Relaxed structures from a DFT study of SiCl adsorbed on Si-terminated NiSi2(111)

They can include metastable forms and reference structures, such as a clean host or a free molecule. Learned potentials proposed many of the starting structures, and made any amorphous part.

A slab (ClNi36Si73), relaxed in rev-vdW-DF2 with the first 54 atoms held:
110
Lattice="11.5344 0 0 -5.7672 9.9891 0 0 0 27.5" pbc="T T F"
Si 0 2.22 6
Si 3.845 2.22 6
Si 7.69 2.22 6
Si -1.922 5.55 6
Si 1.922 5.55 6
Si 5.767 5.55 6
Si -3.845 8.879 6
Si 0 8.879 6
Si 3.845 8.879 6
Ni 1.922 1.11 6.785
Ni 5.767 1.11 6.785
Ni 9.612 1.11 6.785
Ni 0 4.44 6.785
Ni 3.845 4.44 6.785
Ni 7.69 4.44 6.785
Ni -1.922 7.769 6.785
Ni 1.922 7.769 6.785
Ni 5.767 7.769 6.785
Si 0 0 7.57
Si 3.845 0 7.57
Si 7.69 0 7.57
Si -1.922 3.33 7.57
Si 1.922 3.33 7.57
Si 5.767 3.33 7.57
Si -3.845 6.659 7.57
Si 0 6.659 7.57
Si 3.845 6.659 7.57
Si 1.922 1.11 9.139
Si 5.767 1.11 9.139
Si 9.612 1.11 9.139
Si 0 4.44 9.139
Si 3.845 4.44 9.139
Si 7.69 4.44 9.139
Si -1.922 7.769 9.139
Si 1.922 7.769 9.139
Si 5.767 7.769 9.139
Ni 0 0 9.924
Ni 3.845 0 9.924
Ni 7.69 0 9.924
Ni -1.922 3.33 9.924
Ni 1.922 3.33 9.924
Ni 5.767 3.33 9.924
Ni -3.845 6.659 9.924
Ni 0 6.659 9.924
Ni 3.845 6.659 9.924
Si 0 2.22 10.709
Si 3.845 2.22 10.709
Si 7.69 2.22 10.709
Si -1.922 5.55 10.709
Si 1.922 5.55 10.709
Si 5.767 5.55 10.709
Si -3.845 8.879 10.709
Si 0 8.879 10.709
Si 3.845 8.879 10.709
Si -1.887 3.317 12.276
Si 1.952 3.31 12.275
Si 5.798 3.307 12.276
Si -3.814 6.64 12.277
Si 3.872 6.641 12.276
Si 0.033 6.654 12.272
Si -5.731 9.97 12.275
Si -1.881 9.965 12.271
Si 1.961 9.975 12.271
Ni 3.88 2.187 13.048
Ni 1.944 5.537 13.048
Ni 0.032 2.198 13.059
Ni 7.725 2.202 13.055
Ni -1.884 5.541 13.06
Ni 5.798 5.528 13.069
Ni -3.801 8.857 13.061
Ni 0.051 8.87 13.089
Ni 3.879 8.859 13.057
Si 3.867 4.411 13.816
Si 7.731 4.42 13.841
Si 5.808 7.753 13.844
Si 1.962 1.087 13.856
Si 5.808 1.102 13.885
Si 9.646 1.086 13.858
Si 0.037 4.421 13.857
Si 1.971 7.745 13.888
Si -1.875 7.756 13.868
Si 0.058 2.192 15.438
Si 3.908 2.174 15.435
Si 7.773 2.18 15.44
Si -1.877 5.53 15.446
Si 1.967 5.534 15.436
Si 5.807 5.51 15.446
Si -3.788 8.835 15.445
Si 3.907 8.878 15.44
Si 0.08 8.866 15.478
Ni 3.848 4.38 16.09
Ni 7.74 4.407 16.132
Ni 5.818 7.735 16.136
Ni 1.981 1.066 16.16
Ni 5.841 1.105 16.207
Ni 9.688 1.091 16.168
Ni 0.045 4.418 16.163
Ni -1.851 7.748 16.172
Ni 2.007 7.743 16.207
Si -1.883 3.313 16.894
Si 1.948 3.284 16.872
Si -3.795 6.626 16.92
Si 0.071 6.634 16.898
Si -5.709 9.941 16.898
Si -1.857 9.973 16.896
Si 1.999 9.972 16.93
Si 5.818 3.339 16.987
Si 3.929 6.61 16.986
Si 4.621 4.833 18.418
Cl 3.352 4.111 19.934

A slab (ClNi36Si73), relaxed in rev-vdW-DF2 with the first 54 atoms held:
110
Lattice="11.5344 0 0 -5.7672 9.9891 0 0 0 27.5" pbc="T T F"
Si 0 2.22 6
Si 3.845 2.22 6
Si 7.69 2.22 6
Si -1.922 5.55 6
Si 1.922 5.55 6
Si 5.767 5.55 6
Si -3.845 8.879 6
Si 0 8.879 6
Si 3.845 8.879 6
Ni 1.922 1.11 6.785
Ni 5.767 1.11 6.785
Ni 9.612 1.11 6.785
Ni 0 4.44 6.785
Ni 3.845 4.44 6.785
Ni 7.69 4.44 6.785
Ni -1.922 7.769 6.785
Ni 1.922 7.769 6.785
Ni 5.767 7.769 6.785
Si 0 0 7.57
Si 3.845 0 7.57
Si 7.69 0 7.57
Si -1.922 3.33 7.57
Si 1.922 3.33 7.57
Si 5.767 3.33 7.57
Si -3.845 6.659 7.57
Si 0 6.659 7.57
Si 3.845 6.659 7.57
Si 1.922 1.11 9.139
Si 5.767 1.11 9.139
Si 9.612 1.11 9.139
Si 0 4.44 9.139
Si 3.845 4.44 9.139
Si 7.69 4.44 9.139
Si -1.922 7.769 9.139
Si 1.922 7.769 9.139
Si 5.767 7.769 9.139
Ni 0 0 9.924
Ni 3.845 0 9.924
Ni 7.69 0 9.924
Ni -1.922 3.33 9.924
Ni 1.922 3.33 9.924
Ni 5.767 3.33 9.924
Ni -3.845 6.659 9.924
Ni 0 6.659 9.924
Ni 3.845 6.659 9.924
Si 0 2.22 10.709
Si 3.845 2.22 10.709
Si 7.69 2.22 10.709
Si -1.922 5.55 10.709
Si 1.922 5.55 10.709
Si 5.767 5.55 10.709
Si -3.845 8.879 10.709
Si 0 8.879 10.709
Si 3.845 8.879 10.709
Si -1.89 3.309 12.282
Si 1.938 3.302 12.27
Si 5.815 3.302 12.272
Si -3.798 6.652 12.275
Si 0.015 6.651 12.272
Si 3.877 6.659 12.27
Si -5.737 9.971 12.281
Si -1.892 9.952 12.275
Si 1.956 9.971 12.281
Ni 3.878 2.167 13.04
Ni 1.925 5.548 13.036
Ni 5.83 5.547 13.04
Ni 0.034 2.199 13.066
Ni 7.725 2.199 13.065
Ni -1.889 5.529 13.08
Ni -3.813 8.861 13.082
Ni 0.035 8.861 13.079
Ni 3.88 8.861 13.066
Si 3.876 4.421 13.594
Si 1.955 1.087 13.88
Si 5.808 1.088 13.875
Si 9.649 1.089 13.876
Si 0.033 4.415 13.878
Si 7.729 4.415 13.876
Si -1.888 7.749 13.882
Si 1.96 7.753 13.878
Si 5.803 7.752 13.88
Si 3.9 2.164 15.431
Si 1.963 5.526 15.428
Si 5.843 5.53 15.431
Si 0.044 2.18 15.462
Si 7.756 2.182 15.463
Si -1.867 5.509 15.472
Si -3.797 8.852 15.473
Si 0.062 8.852 15.472
Si 3.901 8.861 15.462
Ni 3.904 4.405 15.767
Ni 1.978 1.091 16.192
Ni 5.824 1.091 16.188
Ni 9.668 1.078 16.182
Ni 0.069 4.399 16.192
Ni 7.735 4.399 16.189
Ni -1.865 7.736 16.185
Ni 1.992 7.73 16.192
Ni 5.811 7.731 16.193
Si -1.867 3.301 16.919
Si -3.798 6.622 16.923
Si 0.066 6.622 16.919
Si -5.712 9.957 16.923
Si -1.867 9.967 16.923
Si 1.975 9.956 16.919
Si 2.07 3.35 16.983
Si 5.73 3.351 16.982
Si 3.901 6.523 16.983
Si 3.897 4.411 18.203
Cl 3.923 4.39 20.291
